Relaxed structures: P-3m1 SnS2(0001) on Pm-3m CsHgF3(100)

9 cells of SnS2(0001) on 5 of CsHgF3(100), with [1-100] along [011]; the film is strained by +1.9% and −1.9% in the plane and +0.4% along its normal. The learned potential PET-MAD placed the film on the substrate, for up to three pairs of terminations. DFT then relaxed up to 6 Å on each side of the interface, with the rest of the substrate held and the rest of the film rigid, and the same atoms of each slab alone.

The interface (25 Cs, 75 F, 25 Hg, 72 S and 36 Sn atoms), relaxed in r2SCAN+rVV10:
233
Lattice="4.5725 4.5725 0 -13.7176 9.145 0 0 0 57.6" pbc="T T F"
F -2.294 2.288 6.793
F 2.279 2.288 6.793
F -6.866 6.86 6.793
F -2.294 6.86 6.793
F -6.866 11.433 6.793
Cs -4.578 4.571 7.004
Cs -0.005 4.571 7.004
Cs 4.567 4.571 7.004
Cs -9.15 9.143 7.004
Cs -4.578 9.143 7.004
Hg -2.289 2.289 9.037
Hg 2.284 2.289 9.037
Hg -6.861 6.862 9.037
Hg -2.289 6.862 9.037
Hg -6.861 11.434 9.037
F -0.003 2.275 9.087
F -2.294 4.574 9.089
F 2.279 4.574 9.089
F -9.148 6.847 9.087
F -4.575 6.847 9.087
F -0.003 6.847 9.087
F -11.439 9.146 9.089
F -6.866 9.146 9.089
F -2.294 9.146 9.089
F -9.148 11.42 9.087
F -2.288 2.283 11.327
F 2.284 2.283 11.327
F -6.861 6.856 11.327
F -2.288 6.856 11.327
F -6.861 11.428 11.327
Cs -4.576 4.569 11.377
Cs -0.004 4.569 11.377
Cs 4.569 4.569 11.377
Cs -9.149 9.142 11.377
Cs -4.576 9.142 11.377
Hg -2.286 2.286 13.615
F 0 2.286 13.615
Hg 2.286 2.286 13.615
F -6.859 4.572 13.615
F -2.286 4.572 13.615
F 2.286 4.572 13.615
F -9.145 6.859 13.615
Hg -6.859 6.859 13.615
F -4.572 6.859 13.615
Hg -2.286 6.859 13.615
F 0 6.859 13.615
F -11.431 9.145 13.615
F -6.859 9.145 13.615
F -9.145 11.431 13.615
Hg -6.859 11.431 13.615
Cs 0 0 15.901
F -2.286 2.286 15.901
F 2.286 2.286 15.901
Cs -4.573 4.573 15.901
Cs 0 4.572 15.901
F -6.859 6.859 15.901
F -2.286 6.859 15.901
Cs -9.145 9.145 15.901
Cs -4.573 9.145 15.901
F -6.859 11.431 15.901
Hg -2.286 2.286 18.187
F 0 2.286 18.187
Hg 2.286 2.286 18.187
F -6.859 4.572 18.187
F -2.286 4.572 18.187
F 2.286 4.572 18.187
F -9.145 6.859 18.187
Hg -6.859 6.859 18.187
F -4.572 6.859 18.187
Hg -2.286 6.859 18.187
F 0 6.859 18.187
F -11.431 9.145 18.187
F -6.859 9.145 18.187
F -9.145 11.431 18.187
Hg -6.859 11.431 18.187
Cs 0 0 20.473
F -2.286 2.286 20.473
F 2.286 2.286 20.473
Cs -4.573 4.573 20.473
Cs 0 4.572 20.473
F -6.859 6.859 20.473
F -2.286 6.859 20.473
Cs -9.145 9.145 20.473
Cs -4.573 9.145 20.473
F -6.859 11.431 20.473
Hg -2.286 2.286 22.76
F 0 2.286 22.76
Hg 2.286 2.286 22.76
F -6.859 4.572 22.76
F -2.286 4.572 22.76
F 2.286 4.572 22.76
F -9.145 6.859 22.76
Hg -6.859 6.859 22.76
F -4.572 6.859 22.76
Hg -2.286 6.859 22.76
F 0 6.859 22.76
F -11.431 9.145 22.76
F -6.859 9.145 22.76
F -9.145 11.431 22.76
Hg -6.859 11.431 22.76
F -2.328 2.22 25.03
F 2.287 2.292 25.03
Cs -0.007 4.55 25.027
Cs -4.548 4.594 25.026
F -6.915 6.812 25.029
Cs -9.154 9.133 25.038
Cs -4.588 9.135 25.026
F -6.847 11.43 25.029
Cs -9.154 13.703 25.039
F -2.181 6.962 25.068
F -2.243 4.63 27.158
F -4.502 6.906 27.165
Hg -2.336 2.286 27.335
F -0.218 2.254 27.302
Hg 2.25 2.282 27.337
F 2.259 4.382 27.332
F -6.892 4.663 27.325
F -9.325 6.818 27.328
Hg -6.849 6.803 27.337
F 0.09 6.814 27.316
Hg -2.271 6.866 27.322
F -6.875 8.918 27.298
F -11.479 9.325 27.287
F -8.96 11.38 27.279
Hg -6.856 11.388 27.333
S -0.642 0.758 30.04
S -3.186 3.312 30.012
S 0.369 4.323 30.004
S -5.742 5.869 30.01
S -2.181 6.876 30.007
S -8.297 8.411 30.044
S -4.733 9.426 30.003
S -10.816 10.926 30.089
S -7.274 11.955 30.092
Sn -1.146 2.812 31.476
Sn 2.395 3.843 31.502
Sn -3.714 5.345 31.483
Sn -0.119 6.348 31.461
Sn -9.783 6.875 31.504
Sn -6.242 7.907 31.477
Sn -2.706 8.937 31.458
Sn -12.358 9.428 31.556
Sn -8.775 10.415 31.559
S -5.238 3.816 32.913
S -1.672 4.858 32.928
S -4.196 7.385 32.929
S 0.862 2.332 32.985
S 1.888 5.877 32.961
S -7.749 6.369 32.962
S -10.311 8.899 32.998
S -6.724 9.917 32.985
S -9.3 12.464 32.999
S -0.644 0.791 35.993
S -3.185 3.331 35.993
S 0.372 4.347 35.993
S -5.725 5.872 35.993
S -2.168 6.888 35.993
S -8.265 8.412 35.993
S -4.709 9.428 35.993
S -10.805 10.952 35.993
S -7.249 11.968 35.993
Sn -1.157 2.821 37.46
Sn 2.399 3.837 37.46
Sn -3.698 5.361 37.46
Sn -0.141 6.377 37.46
Sn -9.794 6.885 37.46
Sn -6.238 7.902 37.46
Sn -2.681 8.918 37.46
Sn -12.335 9.426 37.46
Sn -8.778 10.442 37.46
S 0.871 2.31 38.925
S -5.226 3.834 38.925
S -1.669 4.85 38.925
S 1.887 5.866 38.925
S -7.766 6.374 38.925
S -4.209 7.39 38.925
S -10.306 8.914 38.925
S -6.75 9.93 38.925
S -9.29 12.471 38.925
S -0.644 0.791 41.944
S -3.185 3.331 41.944
S 0.372 4.347 41.944
S -5.725 5.872 41.944
S -2.168 6.888 41.944
S -8.265 8.412 41.944
S -4.709 9.428 41.944
S -10.805 10.952 41.944
S -7.249 11.968 41.944
Sn -1.157 2.821 43.411
Sn 2.399 3.837 43.411
Sn -3.698 5.361 43.411
Sn -0.141 6.377 43.411
Sn -9.794 6.885 43.411
Sn -6.238 7.902 43.411
Sn -2.681 8.918 43.411
Sn -12.335 9.426 43.411
Sn -8.778 10.442 43.411
S 0.871 2.31 44.875
S -5.226 3.834 44.875
S -1.669 4.85 44.875
S 1.887 5.866 44.875
S -7.766 6.374 44.875
S -4.209 7.39 44.875
S -10.306 8.914 44.875
S -6.75 9.93 44.875
S -9.29 12.471 44.875
S -0.635 0.803 47.881
S -3.175 3.344 47.881
S 0.381 4.36 47.881
S -5.715 5.884 47.881
S -2.159 6.9 47.881
S -8.256 8.424 47.881
S -4.699 9.44 47.881
S -10.796 10.964 47.881
S -7.239 11.981 47.881
Sn -1.143 2.836 49.346
Sn 2.413 3.852 49.346
Sn -3.683 5.376 49.346
Sn -0.127 6.392 49.346
Sn -9.78 6.9 49.346
Sn -6.223 7.916 49.346
Sn -2.667 8.933 49.346
Sn -12.32 9.441 49.346
Sn -8.764 10.457 49.346
S 0.887 2.326 50.81
S -5.21 3.85 50.81
S -1.653 4.866 50.81
S 1.903 5.882 50.81
S -7.75 6.39 50.81
S -4.194 7.406 50.81
S -10.29 8.93 50.81
S -6.734 9.947 50.81
S -9.274 12.487 50.81

The strained slab of P-3m1 SnS2(0001) alone (72 S and 36 Sn atoms), relaxed in r2SCAN+rVV10:
108
Lattice="4.5725 4.5725 0 -13.7176 9.145 0 0 0 34.56" pbc="T T F"
S -0.652 0.773 6.908
S -3.192 3.313 6.908
S 0.364 4.329 6.908
S -5.733 5.854 6.908
S -2.176 6.87 6.908
S -8.273 8.394 6.908
S -4.716 9.41 6.907
S -10.813 10.934 6.908
S -7.257 11.95 6.908
Sn -1.16 2.803 8.373
Sn 2.396 3.82 8.373
Sn -3.701 5.344 8.373
Sn -0.144 6.36 8.373
Sn -9.797 6.868 8.373
Sn -6.241 7.884 8.373
Sn -2.685 8.9 8.373
Sn -12.338 9.408 8.373
Sn -8.781 10.424 8.373
S 0.87 2.292 9.837
S -5.227 3.817 9.837
S -1.671 4.833 9.837
S 1.886 5.849 9.837
S -7.767 6.357 9.837
S -4.211 7.373 9.837
S -10.308 8.897 9.837
S -6.751 9.913 9.837
S -9.292 12.454 9.837
S -0.638 0.781 12.836
S -3.178 3.321 12.836
S 0.378 4.337 12.836
S -5.718 5.861 12.836
S -2.162 6.877 12.836
S -8.259 8.402 12.836
S -4.702 9.418 12.836
S -10.799 10.942 12.836
S -7.243 11.958 12.836
Sn -1.151 2.811 14.303
Sn 2.406 3.827 14.303
Sn -3.691 5.351 14.303
Sn -0.135 6.367 14.303
Sn -9.788 6.875 14.303
Sn -6.231 7.891 14.303
Sn -2.675 8.907 14.303
Sn -12.328 9.415 14.303
Sn -8.772 10.431 14.303
S 0.878 2.299 15.767
S -5.219 3.823 15.767
S -1.663 4.839 15.767
S 1.894 5.856 15.767
S -7.759 6.364 15.767
S -4.203 7.38 15.767
S -10.3 8.904 15.767
S -6.743 9.92 15.767
S -9.284 12.46 15.767
S -0.638 0.781 18.787
S -3.178 3.321 18.787
S 0.378 4.337 18.787
S -5.718 5.861 18.787
S -2.162 6.877 18.787
S -8.259 8.402 18.787
S -4.702 9.418 18.787
S -10.799 10.942 18.787
S -7.243 11.958 18.787
Sn -1.151 2.811 20.253
Sn 2.406 3.827 20.253
Sn -3.691 5.351 20.253
Sn -0.135 6.367 20.253
Sn -9.788 6.875 20.253
Sn -6.231 7.891 20.253
Sn -2.675 8.907 20.253
Sn -12.328 9.415 20.253
Sn -8.772 10.431 20.253
S 0.878 2.299 21.718
S -5.219 3.823 21.718
S -1.663 4.839 21.718
S 1.894 5.856 21.718
S -7.759 6.364 21.718
S -4.203 7.38 21.718
S -10.3 8.904 21.718
S -6.743 9.92 21.718
S -9.284 12.46 21.718
S -0.628 0.793 24.724
S -3.169 3.333 24.724
S 0.388 4.349 24.724
S -5.709 5.873 24.724
S -2.153 6.889 24.724
S -8.249 8.414 24.724
S -4.693 9.43 24.724
S -10.79 10.954 24.724
S -7.233 11.97 24.724
Sn -1.137 2.825 26.188
Sn 2.42 3.841 26.188
Sn -3.677 5.366 26.188
Sn -0.12 6.382 26.188
Sn -9.774 6.89 26.188
Sn -6.217 7.906 26.188
Sn -2.661 8.922 26.188
Sn -12.314 9.43 26.188
Sn -8.757 10.446 26.188
S 0.893 2.315 27.652
S -5.203 3.84 27.652
S -1.647 4.856 27.652
S 1.91 5.872 27.652
S -7.744 6.38 27.652
S -4.187 7.396 27.652
S -10.284 8.92 27.652
S -6.727 9.936 27.652
S -9.268 12.476 27.652

The interface (25 Cs, 75 F, 25 Hg, 72 S and 36 Sn atoms), relaxed in r2SCAN+rVV10:
233
Lattice="4.5725 4.5725 0 -13.7176 9.145 0 0 0 57.6" pbc="T T F"
Hg -2.29 2.286 6.633
Hg 2.282 2.286 6.633
F -2.292 4.573 6.646
F 2.281 4.573 6.646
Hg -6.863 6.859 6.633
Hg -2.29 6.859 6.633
F -11.437 9.145 6.646
F -6.864 9.145 6.646
F -2.292 9.145 6.646
Hg -6.863 11.431 6.633
F -0.002 2.28 6.651
F -9.147 6.853 6.651
F -4.574 6.853 6.651
F -0.002 6.853 6.651
F -9.147 11.425 6.651
Cs -4.576 4.569 8.889
Cs -0.004 4.569 8.889
Cs 4.569 4.569 8.889
Cs -9.149 9.142 8.889
Cs -4.576 9.142 8.889
F -2.288 2.281 8.954
F -6.861 6.853 8.954
F -2.288 6.853 8.954
F -11.433 11.426 8.954
F -6.861 11.426 8.954
Hg -2.286 2.286 11.226
F 0 2.286 11.226
Hg 2.286 2.286 11.226
F -6.859 4.572 11.226
F -2.286 4.572 11.226
F 2.286 4.572 11.226
F -9.145 6.859 11.226
Hg -6.859 6.859 11.226
F -4.572 6.859 11.226
Hg -2.286 6.859 11.226
F 0 6.859 11.226
F -11.431 9.145 11.226
F -6.859 9.145 11.226
F -9.145 11.431 11.226
Hg -6.859 11.431 11.226
Cs 0 0 13.512
F -2.286 2.286 13.512
F 2.286 2.286 13.512
Cs -4.573 4.573 13.512
Cs 0 4.572 13.512
F -6.859 6.859 13.512
F -2.286 6.859 13.512
Cs -9.145 9.145 13.512
Cs -4.573 9.145 13.512
F -6.859 11.431 13.512
Hg -2.286 2.286 15.798
F 0 2.286 15.798
Hg 2.286 2.286 15.798
F -6.859 4.572 15.798
F -2.286 4.572 15.798
F 2.286 4.572 15.798
F -9.145 6.859 15.798
Hg -6.859 6.859 15.798
F -4.572 6.859 15.798
Hg -2.286 6.859 15.798
F 0 6.859 15.798
F -11.431 9.145 15.798
F -6.859 9.145 15.798
F -9.145 11.431 15.798
Hg -6.859 11.431 15.798
Cs 0 0 18.085
F -2.286 2.286 18.085
F 2.286 2.286 18.085
Cs -4.573 4.573 18.085
Cs 0 4.572 18.085
F -6.859 6.859 18.085
F -2.286 6.859 18.085
Cs -9.145 9.145 18.085
Cs -4.573 9.145 18.085
F -6.859 11.431 18.085
Hg -2.286 2.286 20.371
F 0 2.286 20.371
Hg 2.286 2.286 20.371
F -6.859 4.572 20.371
F -2.286 4.572 20.371
F 2.286 4.572 20.371
F -9.145 6.859 20.371
Hg -6.859 6.859 20.371
F -4.572 6.859 20.371
Hg -2.286 6.859 20.371
F 0 6.859 20.371
F -11.431 9.145 20.371
F -6.859 9.145 20.371
F -9.145 11.431 20.371
Hg -6.859 11.431 20.371
Cs 0.001 0.001 22.607
Cs -4.572 4.574 22.607
Cs 0.001 4.574 22.607
Cs -9.144 9.146 22.607
Cs -4.572 9.145 22.608
F -2.288 2.283 22.653
F 2.284 2.287 22.653
F -6.864 6.854 22.653
F -2.28 6.866 22.652
F -6.853 11.436 22.652
F -2.281 4.575 24.842
F -4.57 6.861 24.84
F -6.86 9.148 24.844
F -9.143 11.438 24.846
Hg -2.285 2.289 24.941
F 0.002 2.282 24.857
Hg 2.288 2.288 24.941
F -6.859 4.574 24.874
F 2.281 4.575 24.861
F -9.143 6.856 24.872
Hg -6.858 6.86 24.941
Hg -2.283 6.863 24.942
F 0.002 6.864 24.867
F -11.426 9.148 24.863
Hg -6.856 11.435 24.942
Cs -4.546 4.6 26.922
Cs -0.009 4.565 26.923
Cs 4.569 4.57 26.923
Cs -4.596 9.123 26.925
Cs -9.126 9.168 26.921
F -2.272 2.309 27.176
F -2.306 6.834 27.178
F -6.825 6.89 27.175
F -11.414 11.44 27.176
F -6.876 11.421 27.178
S 0.584 1.706 30.2
S -1.949 4.241 30.188
S 1.612 5.251 30.202
S -8.045 5.766 30.205
S -4.492 6.785 30.188
S -0.931 7.796 30.192
S -10.589 8.309 30.192
S -7.026 9.317 30.189
S -9.569 11.861 30.189
Sn -2.458 6.271 31.644
Sn -7.539 11.353 31.645
Sn -3.473 2.719 31.656
Sn 0.086 3.74 31.671
Sn 3.646 4.752 31.671
Sn -6.006 5.258 31.662
Sn -8.553 7.804 31.664
Sn -4.992 8.818 31.669
Sn -11.093 10.339 31.654
S -1.443 2.217 33.129
S 2.123 3.223 33.129
S -3.973 4.755 33.122
S -0.425 5.774 33.123
S -6.518 7.292 33.127
S -2.955 8.303 33.121
S -12.61 8.815 33.122
S -9.057 9.838 33.122
S -5.509 10.855 33.122
S 0.605 1.717 36.154
S -1.935 4.257 36.154
S 1.621 5.273 36.154
S -8.032 5.781 36.154
S -4.475 6.797 36.154
S -0.919 7.813 36.154
S -10.572 8.321 36.154
S -7.016 9.337 36.154
S -9.556 11.878 36.154
Sn -3.464 2.73 37.62
Sn 0.092 3.747 37.62
Sn 3.649 4.763 37.62
Sn -6.004 5.271 37.62
Sn -2.448 6.287 37.62
Sn -8.545 7.811 37.62
Sn -4.988 8.827 37.62
Sn -11.085 10.351 37.62
Sn -7.529 11.367 37.62
S -1.436 2.219 39.085
S 2.121 3.235 39.085
S -3.976 4.759 39.085
S -0.42 5.775 39.085
S -6.516 7.3 39.085
S -2.96 8.316 39.085
S -12.613 8.824 39.085
S -9.057 9.84 39.085
S -5.5 10.856 39.085
S 0.605 1.717 42.104
S -1.935 4.257 42.104
S 1.621 5.273 42.104
S -8.032 5.781 42.104
S -4.475 6.797 42.104
S -0.919 7.813 42.104
S -10.572 8.321 42.104
S -7.016 9.337 42.104
S -9.556 11.878 42.104
Sn -3.464 2.73 43.571
Sn 0.092 3.747 43.571
Sn 3.649 4.763 43.571
Sn -6.004 5.271 43.571
Sn -2.448 6.287 43.571
Sn -8.545 7.811 43.571
Sn -4.988 8.827 43.571
Sn -11.085 10.351 43.571
Sn -7.529 11.367 43.571
S -1.436 2.219 45.036
S 2.121 3.235 45.036
S -3.976 4.759 45.036
S -0.42 5.775 45.036
S -6.516 7.3 45.036
S -2.96 8.316 45.036
S -12.613 8.824 45.036
S -9.057 9.84 45.036
S -5.5 10.856 45.036
S 0.615 1.729 48.041
S -1.925 4.269 48.041
S 1.631 5.285 48.041
S -8.022 5.793 48.041
S -4.466 6.809 48.041
S -0.909 7.826 48.041
S -10.562 8.334 48.041
S -7.006 9.35 48.041
S -9.546 11.89 48.041
Sn -3.45 2.745 49.506
Sn 0.107 3.761 49.506
Sn 3.663 4.777 49.506
Sn -5.99 5.285 49.506
Sn -2.434 6.302 49.506
Sn -8.53 7.826 49.506
Sn -4.974 8.842 49.506
Sn -11.071 10.366 49.506
Sn -7.514 11.382 49.506
S -1.42 2.235 50.97
S 2.137 3.251 50.97
S -3.96 4.775 50.97
S -0.404 5.792 50.97
S -6.5 7.316 50.97
S -2.944 8.332 50.97
S -12.597 8.84 50.97
S -9.041 9.856 50.97
S -5.484 10.872 50.97
